Relaxed structures: P-3m1 MgCl2(0001) on Pnma CuSbS2(001)

10 cells of MgCl2(0001) on 5 of CuSbS2(001), with [14-50] along [120]; the film is strained by +2.5% and −1.8% in the plane and −0.1% along its normal. The learned potential PET-MAD placed the film on the substrate, for up to three pairs of terminations. DFT then relaxed up to 6 Å on each side of the interface, with the rest of the substrate held and the rest of the film rigid, and the same atoms of each slab alone.

The interface (80 Cl, 40 Cu, 40 Mg, 80 S and 40 Sb atoms), relaxed in r2SCAN+rVV10:
280
Lattice="-7.5376 6.0424 0 -3.7688 -12.0849 0 0 0 64" pbc="T T F"
Sb -6.59 -7.59 6.858
Sb -2.821 -7.59 6.858
Sb -6.59 -1.548 6.858
Sb -2.821 -1.548 6.858
Sb -6.59 4.495 6.858
S -10.359 -5.261 7.237
S -6.591 -5.261 7.237
S -2.822 -5.261 7.237
S -6.591 0.781 7.237
S -2.822 0.781 7.237
Cu -4.704 -10.59 8.305
Cu -8.473 -4.547 8.305
Cu -4.704 -4.547 8.305
Cu -8.473 1.495 8.305
Cu -4.704 1.495 8.305
S -4.707 -8.328 8.434
S -8.476 -2.286 8.434
S -4.707 -2.286 8.434
S -0.938 -2.286 8.434
S -4.707 3.757 8.434
S -4.715 -11.32 10.47
S -8.484 -5.277 10.47
S -4.715 -5.277 10.47
S -8.484 0.765 10.47
S -4.715 0.765 10.47
Cu -8.481 -7.557 10.569
Cu -4.712 -7.557 10.569
Cu -8.481 -1.514 10.569
Cu -4.712 -1.514 10.569
Cu -0.943 -1.514 10.569
S -6.595 -8.311 11.628
S -2.827 -8.311 11.628
S -6.595 -2.269 11.628
S -2.827 -2.269 11.628
S -6.595 3.773 11.628
Sb -10.364 -4.672 12.112
Sb -6.595 -4.672 12.112
Sb -2.827 -4.672 12.112
Sb -6.595 1.37 12.112
Sb -2.827 1.37 12.112
Sb -8.48 -7.413 13.945
Sb -4.711 -7.413 13.945
Sb -8.48 -1.37 13.945
Sb -4.711 -1.37 13.945
Sb -0.942 -1.37 13.945
S -4.711 -9.816 14.43
S -8.48 -3.774 14.43
S -4.711 -3.774 14.43
S -8.48 2.269 14.43
S -4.711 2.269 14.43
Cu -10.364 -4.528 15.513
Cu -6.595 -4.528 15.513
Cu -2.827 -4.528 15.513
Cu -6.595 1.515 15.513
Cu -2.827 1.515 15.513
S -6.595 -6.801 15.599
S -2.827 -6.801 15.599
S -6.595 -0.758 15.599
S -2.827 -0.758 15.599
S -6.595 5.284 15.599
S -10.364 -3.78 17.666
S -6.595 -3.78 17.666
S -2.827 -3.78 17.666
S -6.595 2.263 17.666
S -2.827 2.263 17.666
Cu -6.595 -7.549 17.752
Cu -2.827 -7.549 17.752
Cu -6.595 -1.506 17.752
Cu -2.827 -1.506 17.752
Cu -6.595 4.536 17.752
S -8.48 -6.795 18.835
S -4.711 -6.795 18.835
S -8.48 -0.752 18.835
S -4.711 -0.752 18.835
S -0.942 -0.752 18.835
Sb -4.711 -10.434 19.32
Sb -8.48 -4.391 19.32
Sb -4.711 -4.391 19.32
Sb -8.48 1.651 19.32
Sb -4.711 1.651 19.32
Sb -6.595 -7.694 21.153
Sb -2.827 -7.694 21.153
Sb -6.595 -1.651 21.153
Sb -2.827 -1.651 21.153
Sb -6.595 4.391 21.153
S -10.364 -5.29 21.637
S -6.595 -5.29 21.637
S -2.827 -5.29 21.637
S -6.595 0.752 21.637
S -2.827 0.752 21.637
Cu -4.711 -10.579 22.721
Cu -8.48 -4.536 22.721
Cu -4.711 -4.536 22.721
Cu -8.48 1.506 22.721
Cu -4.711 1.506 22.721
S -8.48 -8.305 22.807
S -4.711 -8.305 22.807
S -8.48 -2.263 22.807
S -4.711 -2.263 22.807
S -0.942 -2.263 22.807
S -4.711 -11.327 24.873
S -8.48 -5.284 24.873
S -4.711 -5.284 24.873
S -8.48 0.758 24.873
S -4.711 0.758 24.873
Cu -8.48 -7.557 24.96
Cu -4.711 -7.557 24.96
Cu -8.48 -1.515 24.96
Cu -4.711 -1.515 24.96
Cu -0.942 -1.515 24.96
S -6.595 -8.311 26.043
S -2.827 -8.311 26.043
S -6.595 -2.269 26.043
S -2.827 -2.269 26.043
S -6.595 3.773 26.043
Sb -10.364 -4.672 26.527
Sb -6.595 -4.672 26.527
Sb -2.827 -4.672 26.527
Sb -6.595 1.37 26.527
Sb -2.827 1.37 26.527
Sb -8.48 -7.413 28.36
Sb -4.711 -7.413 28.36
Sb -8.48 -1.37 28.36
Sb -4.711 -1.37 28.36
Sb -0.942 -1.37 28.36
S -4.711 -9.816 28.845
S -8.48 -3.774 28.845
S -4.711 -3.774 28.845
S -8.48 2.269 28.845
S -4.711 2.269 28.845
Cu -10.364 -4.537 29.925
Cu -6.594 -4.535 29.931
Cu -2.826 -4.525 29.944
Cu -6.594 1.521 29.947
Cu -2.827 1.511 29.938
S -6.596 -6.807 30.015
S -2.829 -6.799 30.007
S -6.592 -0.755 30.007
S -2.83 -0.763 30.012
S -6.593 5.276 30.012
S -6.603 -9.755 32.045
S -10.395 -3.716 32.028
S -6.58 -3.714 32.036
S -2.835 -3.725 32.062
S -6.583 2.324 32.065
Cu -6.599 -7.493 32.194
Cu -2.846 -7.5 32.175
Cu -6.567 -1.456 32.173
Cu -2.845 -1.466 32.182
Cu -6.581 4.584 32.186
S -8.474 -0.771 33.202
S -0.948 -0.785 33.228
S -8.481 -6.779 33.26
S -4.712 -6.811 33.27
S -4.709 -0.761 33.278
Sb -4.725 -10.536 33.594
Sb -4.716 -4.468 33.618
Sb -8.494 -4.428 33.571
Sb -8.476 1.556 33.608
Sb -4.696 1.583 33.62
Cl -3.016 0.297 36.94
Cl -4.134 -9.361 37.032
Cl -7.536 -8.169 36.978
Cl -4.927 -5.758 37.036
Cl -2.298 -3.344 36.965
Cl -5.691 -2.152 36.975
Cl -9.08 -0.932 37.004
Cl -6.432 1.49 36.955
Cl -7.159 5.13 36.962
Cl -8.299 -4.55 37.073
Mg -3.662 -1.721 38.307
Mg -7.05 -0.527 38.331
Mg -1.002 0.686 38.341
Mg -4.395 1.903 38.318
Mg -7.803 3.119 38.316
Mg -5.541 -7.772 38.385
Mg -8.927 -6.58 38.369
Mg -2.896 -5.355 38.373
Mg -6.279 -4.139 38.415
Mg -9.68 -2.924 38.423
Cl -6.162 -9.801 39.717
Cl -10.31 -4.966 39.746
Cl -4.253 -3.719 39.734
Cl -1.642 -1.324 39.687
Cl -5.021 -0.109 39.681
Cl -8.405 1.109 39.703
Cl -5.786 3.491 39.701
Cl -3.522 -7.354 39.764
Cl -6.915 -6.173 39.758
Cl -7.652 -2.511 39.759
Cl -4.084 -9.376 42.814
Cl -7.476 -8.167 42.814
Cl -4.838 -5.75 42.814
Cl -8.23 -4.542 42.814
Cl -2.2 -3.333 42.814
Cl -5.591 -2.125 42.814
Cl -8.983 -0.916 42.814
Cl -2.953 0.292 42.814
Cl -6.345 1.501 42.814
Cl -7.099 5.126 42.814
Mg -5.458 -7.764 44.178
Mg -8.85 -6.555 44.178
Mg -2.82 -5.347 44.178
Mg -6.212 -4.138 44.178
Mg -9.604 -2.93 44.178
Mg -3.574 -1.721 44.178
Mg -6.966 -0.513 44.178
Mg -0.936 0.696 44.178
Mg -4.328 1.904 44.178
Mg -7.72 3.113 44.178
Cl -6.077 -9.776 45.541
Cl -3.439 -7.359 45.541
Cl -6.831 -6.15 45.541
Cl -10.223 -4.942 45.541
Cl -4.193 -3.733 45.541
Cl -7.585 -2.525 45.541
Cl -1.555 -1.316 45.541
Cl -4.947 -0.108 45.541
Cl -8.339 1.101 45.541
Cl -5.701 3.518 45.541
Cl -4.084 -9.376 48.649
Cl -7.476 -8.167 48.649
Cl -4.838 -5.75 48.649
Cl -8.23 -4.542 48.649
Cl -2.2 -3.333 48.649
Cl -5.591 -2.125 48.649
Cl -8.983 -0.916 48.649
Cl -2.953 0.292 48.649
Cl -6.345 1.501 48.649
Cl -7.099 5.126 48.649
Mg -5.458 -7.764 50.014
Mg -8.85 -6.555 50.014
Mg -2.82 -5.347 50.014
Mg -6.212 -4.138 50.014
Mg -9.604 -2.93 50.014
Mg -3.574 -1.721 50.014
Mg -6.966 -0.513 50.014
Mg -0.936 0.696 50.014
Mg -4.328 1.904 50.014
Mg -7.72 3.113 50.014
Cl -6.077 -9.776 51.377
Cl -3.439 -7.359 51.377
Cl -6.831 -6.15 51.377
Cl -10.223 -4.942 51.377
Cl -4.193 -3.733 51.377
Cl -7.585 -2.525 51.377
Cl -1.555 -1.316 51.377
Cl -4.947 -0.108 51.377
Cl -8.339 1.101 51.377
Cl -5.701 3.518 51.377
Cl -4.021 -9.372 54.466
Cl -7.413 -8.164 54.466
Cl -4.775 -5.747 54.466
Cl -8.167 -4.538 54.466
Cl -2.137 -3.33 54.466
Cl -5.529 -2.121 54.466
Cl -8.921 -0.913 54.466
Cl -2.89 0.296 54.466
Cl -6.282 1.504 54.466
Cl -7.036 5.13 54.466
Mg -5.396 -7.762 55.827
Mg -8.788 -6.553 55.827
Mg -2.758 -5.345 55.827
Mg -6.15 -4.136 55.827
Mg -9.542 -2.928 55.827
Mg -3.512 -1.719 55.827
Mg -6.904 -0.511 55.827
Mg -0.874 0.698 55.827
Mg -4.265 1.906 55.827
Mg -7.657 3.115 55.827
Cl -6.019 -9.775 57.201
Cl -3.381 -7.358 57.201
Cl -6.773 -6.15 57.201
Cl -10.165 -4.941 57.201
Cl -4.135 -3.733 57.201
Cl -7.527 -2.524 57.201
Cl -1.497 -1.316 57.201
Cl -4.889 -0.107 57.201
Cl -8.28 1.101 57.201
Cl -5.642 3.518 57.201

The strained slab of P-3m1 MgCl2(0001) alone (80 Cl and 40 Mg atoms), relaxed in r2SCAN+rVV10:
120
Lattice="-7.5376 6.0424 0 -3.7688 -12.0849 0 0 0 33.6" pbc="T T F"
Cl -4.174 -9.374 6.701
Cl -7.564 -8.167 6.701
Cl -4.924 -5.75 6.699
Cl -8.319 -4.54 6.701
Cl -2.287 -3.332 6.7
Cl -5.682 -2.124 6.7
Cl -9.071 -0.917 6.699
Cl -3.042 0.293 6.7
Cl -6.434 1.501 6.7
Cl -7.187 5.127 6.7
Mg -5.547 -7.758 8.073
Mg -8.94 -6.552 8.073
Mg -2.908 -5.343 8.072
Mg -6.3 -4.135 8.073
Mg -9.692 -2.927 8.073
Mg -3.664 -1.718 8.071
Mg -7.055 -0.51 8.073
Mg -1.025 0.7 8.071
Mg -4.417 1.908 8.072
Mg -7.808 3.116 8.072
Cl -6.165 -9.775 9.43
Cl -3.528 -7.358 9.433
Cl -6.921 -6.149 9.435
Cl -10.313 -4.943 9.434
Cl -4.28 -3.733 9.434
Cl -7.673 -2.526 9.434
Cl -1.644 -1.316 9.431
Cl -5.036 -0.108 9.433
Cl -8.427 1.1 9.433
Cl -5.79 3.518 9.435
Cl -4.084 -9.376 12.513
Cl -7.476 -8.167 12.513
Cl -4.837 -5.75 12.513
Cl -8.229 -4.542 12.513
Cl -2.199 -3.333 12.513
Cl -5.591 -2.125 12.513
Cl -8.983 -0.916 12.513
Cl -2.953 0.292 12.513
Cl -6.345 1.5 12.513
Cl -7.099 5.126 12.513
Mg -5.458 -7.764 13.877
Mg -8.85 -6.555 13.877
Mg -2.82 -5.347 13.877
Mg -6.212 -4.138 13.877
Mg -9.604 -2.93 13.877
Mg -3.574 -1.721 13.877
Mg -6.966 -0.513 13.877
Mg -0.935 0.696 13.877
Mg -4.327 1.904 13.877
Mg -7.719 3.113 13.877
Cl -6.077 -9.776 15.24
Cl -3.439 -7.359 15.24
Cl -6.831 -6.15 15.24
Cl -10.223 -4.942 15.24
Cl -4.193 -3.733 15.24
Cl -7.585 -2.525 15.24
Cl -1.555 -1.316 15.24
Cl -4.947 -0.108 15.24
Cl -8.339 1.101 15.24
Cl -5.7 3.518 15.24
Cl -4.084 -9.376 18.349
Cl -7.476 -8.167 18.349
Cl -4.837 -5.75 18.349
Cl -8.229 -4.542 18.349
Cl -2.199 -3.333 18.349
Cl -5.591 -2.125 18.349
Cl -8.983 -0.916 18.349
Cl -2.953 0.292 18.349
Cl -6.345 1.5 18.349
Cl -7.099 5.126 18.349
Mg -5.458 -7.764 19.713
Mg -8.85 -6.555 19.713
Mg -2.82 -5.347 19.713
Mg -6.212 -4.138 19.713
Mg -9.604 -2.93 19.713
Mg -3.574 -1.721 19.713
Mg -6.966 -0.513 19.713
Mg -0.935 0.696 19.713
Mg -4.327 1.904 19.713
Mg -7.719 3.113 19.713
Cl -6.077 -9.776 21.076
Cl -3.439 -7.359 21.076
Cl -6.831 -6.15 21.076
Cl -10.223 -4.942 21.076
Cl -4.193 -3.733 21.076
Cl -7.585 -2.525 21.076
Cl -1.555 -1.316 21.076
Cl -4.947 -0.108 21.076
Cl -8.339 1.101 21.076
Cl -5.7 3.518 21.076
Cl -4.021 -9.372 24.166
Cl -7.413 -8.164 24.166
Cl -4.775 -5.747 24.166
Cl -8.167 -4.538 24.166
Cl -2.136 -3.33 24.166
Cl -5.528 -2.121 24.166
Cl -8.92 -0.913 24.166
Cl -2.89 0.296 24.166
Cl -6.282 1.504 24.166
Cl -7.036 5.13 24.166
Mg -5.396 -7.762 25.526
Mg -8.788 -6.553 25.526
Mg -2.758 -5.345 25.526
Mg -6.15 -4.136 25.526
Mg -9.542 -2.928 25.526
Mg -3.511 -1.719 25.526
Mg -6.904 -0.511 25.526
Mg -0.873 0.698 25.526
Mg -4.265 1.906 25.526
Mg -7.657 3.115 25.526
Cl -6.019 -9.775 26.901
Cl -3.381 -7.358 26.901
Cl -6.773 -6.15 26.901
Cl -10.165 -4.941 26.901
Cl -4.135 -3.733 26.901
Cl -7.527 -2.524 26.901
Cl -1.496 -1.316 26.901
Cl -4.888 -0.107 26.901
Cl -8.28 1.101 26.901
Cl -5.642 3.518 26.901

The interface (80 Cl, 40 Cu, 40 Mg, 80 S and 40 Sb atoms), relaxed in r2SCAN+rVV10:
280
Lattice="-7.5376 6.0424 0 -3.7688 -12.0849 0 0 0 64" pbc="T T F"
S -6.596 -9.741 6.917
S -10.365 -3.698 6.917
S -6.596 -3.698 6.917
S -2.828 -3.698 6.917
S -6.596 2.344 6.917
Cu -6.593 -7.637 7.583
Cu -2.824 -7.637 7.583
Cu -6.593 -1.595 7.583
Cu -2.824 -1.595 7.583
Cu -6.593 4.447 7.583
S -8.477 -6.613 8.009
S -4.709 -6.613 8.009
S -8.477 -0.571 8.009
S -4.709 -0.571 8.009
S -0.94 -0.571 8.009
Sb -4.711 -10.276 8.56
Sb -8.48 -4.234 8.56
Sb -4.711 -4.234 8.56
Sb -8.48 1.808 8.56
Sb -4.711 1.808 8.56
Sb -6.598 -7.644 10.542
Sb -2.829 -7.644 10.542
Sb -6.598 -1.601 10.542
Sb -2.829 -1.601 10.542
Sb -6.598 4.441 10.542
S -10.364 -5.255 11.002
S -6.596 -5.255 11.002
S -2.827 -5.255 11.002
S -6.596 0.787 11.002
S -2.827 0.787 11.002
Cu -4.711 -10.579 12.068
Cu -8.48 -4.536 12.068
Cu -4.711 -4.536 12.068
Cu -8.48 1.506 12.068
Cu -4.711 1.506 12.068
S -8.48 -8.305 12.154
S -4.711 -8.305 12.154
S -8.48 -2.263 12.154
S -4.711 -2.263 12.154
S -0.942 -2.263 12.154
S -4.711 -11.327 14.221
S -8.48 -5.284 14.221
S -4.711 -5.284 14.221
S -8.48 0.758 14.221
S -4.711 0.758 14.221
Cu -8.48 -7.557 14.307
Cu -4.711 -7.557 14.307
Cu -8.48 -1.515 14.307
Cu -4.711 -1.515 14.307
Cu -0.942 -1.515 14.307
S -6.595 -8.311 15.39
S -2.827 -8.311 15.39
S -6.595 -2.269 15.39
S -2.827 -2.269 15.39
S -6.595 3.773 15.39
Sb -10.364 -4.672 15.875
Sb -6.595 -4.672 15.875
Sb -2.827 -4.672 15.875
Sb -6.595 1.37 15.875
Sb -2.827 1.37 15.875
Sb -8.48 -7.413 17.708
Sb -4.711 -7.413 17.708
Sb -8.48 -1.37 17.708
Sb -4.711 -1.37 17.708
Sb -0.942 -1.37 17.708
S -4.711 -9.816 18.192
S -8.48 -3.774 18.192
S -4.711 -3.774 18.192
S -8.48 2.269 18.192
S -4.711 2.269 18.192
Cu -10.364 -4.528 19.275
Cu -6.595 -4.528 19.275
Cu -2.827 -4.528 19.275
Cu -6.595 1.515 19.275
Cu -2.827 1.515 19.275
S -6.595 -6.801 19.362
S -2.827 -6.801 19.362
S -6.595 -0.758 19.362
S -2.827 -0.758 19.362
S -6.595 5.284 19.362
S -10.364 -3.78 21.428
S -6.595 -3.78 21.428
S -2.827 -3.78 21.428
S -6.595 2.263 21.428
S -2.827 2.263 21.428
Cu -6.595 -7.549 21.515
Cu -2.827 -7.549 21.515
Cu -6.595 -1.506 21.515
Cu -2.827 -1.506 21.515
Cu -6.595 4.536 21.515
S -8.48 -6.795 22.598
S -4.711 -6.795 22.598
S -8.48 -0.752 22.598
S -4.711 -0.752 22.598
S -0.942 -0.752 22.598
Sb -4.711 -10.434 23.082
Sb -8.48 -4.391 23.082
Sb -4.711 -4.391 23.082
Sb -8.48 1.651 23.082
Sb -4.711 1.651 23.082
Sb -6.595 -7.694 24.915
Sb -2.827 -7.694 24.915
Sb -6.595 -1.651 24.915
Sb -2.827 -1.651 24.915
Sb -6.595 4.391 24.915
S -10.364 -5.29 25.399
S -6.595 -5.29 25.399
S -2.827 -5.29 25.399
S -6.595 0.752 25.399
S -2.827 0.752 25.399
Cu -4.711 -10.579 26.483
Cu -8.48 -4.536 26.483
Cu -4.711 -4.536 26.483
Cu -8.48 1.506 26.483
Cu -4.711 1.506 26.483
S -8.48 -8.305 26.569
S -4.711 -8.305 26.569
S -8.48 -2.263 26.569
S -4.711 -2.263 26.569
S -0.942 -2.263 26.569
S -4.711 -11.327 28.636
S -8.48 -5.284 28.636
S -4.711 -5.284 28.636
S -8.48 0.758 28.636
S -4.711 0.758 28.636
Cu -8.48 -7.557 28.722
Cu -4.711 -7.557 28.722
Cu -8.48 -1.515 28.722
Cu -4.711 -1.515 28.722
Cu -0.942 -1.515 28.722
S -6.604 -8.272 29.818
S -2.83 -8.277 29.805
S -6.593 -2.238 29.806
S -2.826 -2.232 29.799
S -6.589 3.818 29.818
Sb -10.359 -4.623 30.274
Sb -6.595 -4.631 30.261
Sb -2.829 -4.615 30.267
Sb -6.599 1.434 30.255
Sb -2.825 1.427 30.252
Sb -8.478 -1.251 32.15
Sb -4.729 -7.273 32.209
Sb -4.697 -1.235 32.194
Sb -0.954 -1.22 32.226
Sb -8.491 -7.311 32.314
S -4.703 -9.654 32.749
S -8.485 -3.629 32.724
S -8.497 2.431 32.736
S -4.71 -3.606 32.792
S -4.714 2.486 33.097
Cu -6.61 1.44 33.209
Cu -2.815 1.441 33.245
Cu -10.362 -4.571 33.336
Cu -6.599 -4.577 33.294
Cu -2.831 -4.617 33.266
S -2.811 -6.763 33.793
S -6.598 -0.696 33.777
S -2.835 -0.69 33.844
S -10.415 -6.705 33.88
S -6.576 -6.705 33.877
Cl -5.601 -8.502 36.887
Cl -8.979 -7.294 36.895
Cl -6.373 -4.843 36.928
Cl -9.762 -3.656 36.882
Cl -3.76 -2.474 36.906
Cl -1.089 -0.035 36.871
Cl -4.498 1.151 36.863
Cl -7.889 2.359 36.873
Cl -2.997 -6.049 36.993
Cl -7.167 -1.253 36.984
Mg -10.38 -5.679 38.24
Mg -1.719 -2.053 38.231
Mg -2.472 1.571 38.234
Mg -5.86 2.777 38.231
Mg -3.61 -8.1 38.287
Mg -6.984 -6.89 38.262
Mg -4.37 -4.451 38.332
Mg -7.765 -3.262 38.314
Mg -5.113 -0.844 38.275
Mg -8.509 0.378 38.331
Cl -4.225 -10.124 39.62
Cl -7.611 -8.915 39.611
Cl -8.381 -5.283 39.638
Cl -3.084 -0.436 39.612
Cl -6.469 0.791 39.644
Cl -7.236 4.391 39.599
Cl -5 -6.49 39.663
Cl -2.329 -4.029 39.666
Cl -5.736 -2.845 39.677
Cl -9.148 -1.659 39.681
Cl -5.548 -8.492 42.726
Cl -8.94 -7.283 42.726
Cl -2.91 -6.075 42.726
Cl -6.301 -4.866 42.726
Cl -9.693 -3.658 42.726
Cl -3.663 -2.449 42.726
Cl -7.055 -1.241 42.726
Cl -1.025 -0.032 42.726
Cl -4.417 1.176 42.726
Cl -7.809 2.385 42.726
Mg -3.53 -8.088 44.09
Mg -6.922 -6.879 44.09
Mg -10.314 -5.671 44.09
Mg -4.284 -4.463 44.09
Mg -7.676 -3.254 44.09
Mg -1.646 -2.046 44.09
Mg -5.038 -0.837 44.09
Mg -8.43 0.371 44.09
Mg -2.4 1.58 44.09
Mg -5.791 2.788 44.09
Cl -4.149 -10.1 45.453
Cl -7.541 -8.892 45.453
Cl -4.903 -6.475 45.453
Cl -8.295 -5.266 45.453
Cl -2.265 -4.058 45.453
Cl -5.657 -2.849 45.453
Cl -9.049 -1.641 45.453
Cl -3.019 -0.432 45.453
Cl -6.411 0.776 45.453
Cl -7.164 4.402 45.453
Cl -5.548 -8.492 48.562
Cl -8.94 -7.283 48.562
Cl -2.91 -6.075 48.562
Cl -6.301 -4.866 48.562
Cl -9.693 -3.658 48.562
Cl -3.663 -2.449 48.562
Cl -7.055 -1.241 48.562
Cl -1.025 -0.032 48.562
Cl -4.417 1.176 48.562
Cl -7.809 2.385 48.562
Mg -3.53 -8.088 49.926
Mg -6.922 -6.879 49.926
Mg -10.314 -5.671 49.926
Mg -4.284 -4.463 49.926
Mg -7.676 -3.254 49.926
Mg -1.646 -2.046 49.926
Mg -5.038 -0.837 49.926
Mg -8.43 0.371 49.926
Mg -2.4 1.58 49.926
Mg -5.791 2.788 49.926
Cl -4.149 -10.1 51.289
Cl -7.541 -8.892 51.289
Cl -4.903 -6.475 51.289
Cl -8.295 -5.266 51.289
Cl -2.265 -4.058 51.289
Cl -5.657 -2.849 51.289
Cl -9.049 -1.641 51.289
Cl -3.019 -0.432 51.289
Cl -6.411 0.776 51.289
Cl -7.164 4.402 51.289
Cl -5.485 -8.488 54.379
Cl -8.877 -7.28 54.379
Cl -2.847 -6.071 54.379
Cl -6.239 -4.863 54.379
Cl -9.631 -3.654 54.379
Cl -3.6 -2.446 54.379
Cl -6.992 -1.237 54.379
Cl -0.962 -0.029 54.379
Cl -4.354 1.18 54.379
Cl -7.746 2.388 54.379
Mg -3.468 -8.086 55.739
Mg -6.86 -6.877 55.739
Mg -10.252 -5.669 55.739
Mg -4.222 -4.46 55.739
Mg -7.614 -3.252 55.739
Mg -1.584 -2.043 55.739
Mg -4.976 -0.835 55.739
Mg -8.367 0.374 55.739
Mg -2.337 1.582 55.739
Mg -5.729 2.791 55.739
Cl -4.091 -10.099 57.113
Cl -7.483 -8.891 57.113
Cl -4.845 -6.474 57.113
Cl -8.237 -5.265 57.113
Cl -2.207 -4.057 57.113
Cl -5.599 -2.849 57.113
Cl -8.991 -1.64 57.113
Cl -2.96 -0.432 57.113
Cl -6.352 0.777 57.113
Cl -7.106 4.402 57.113
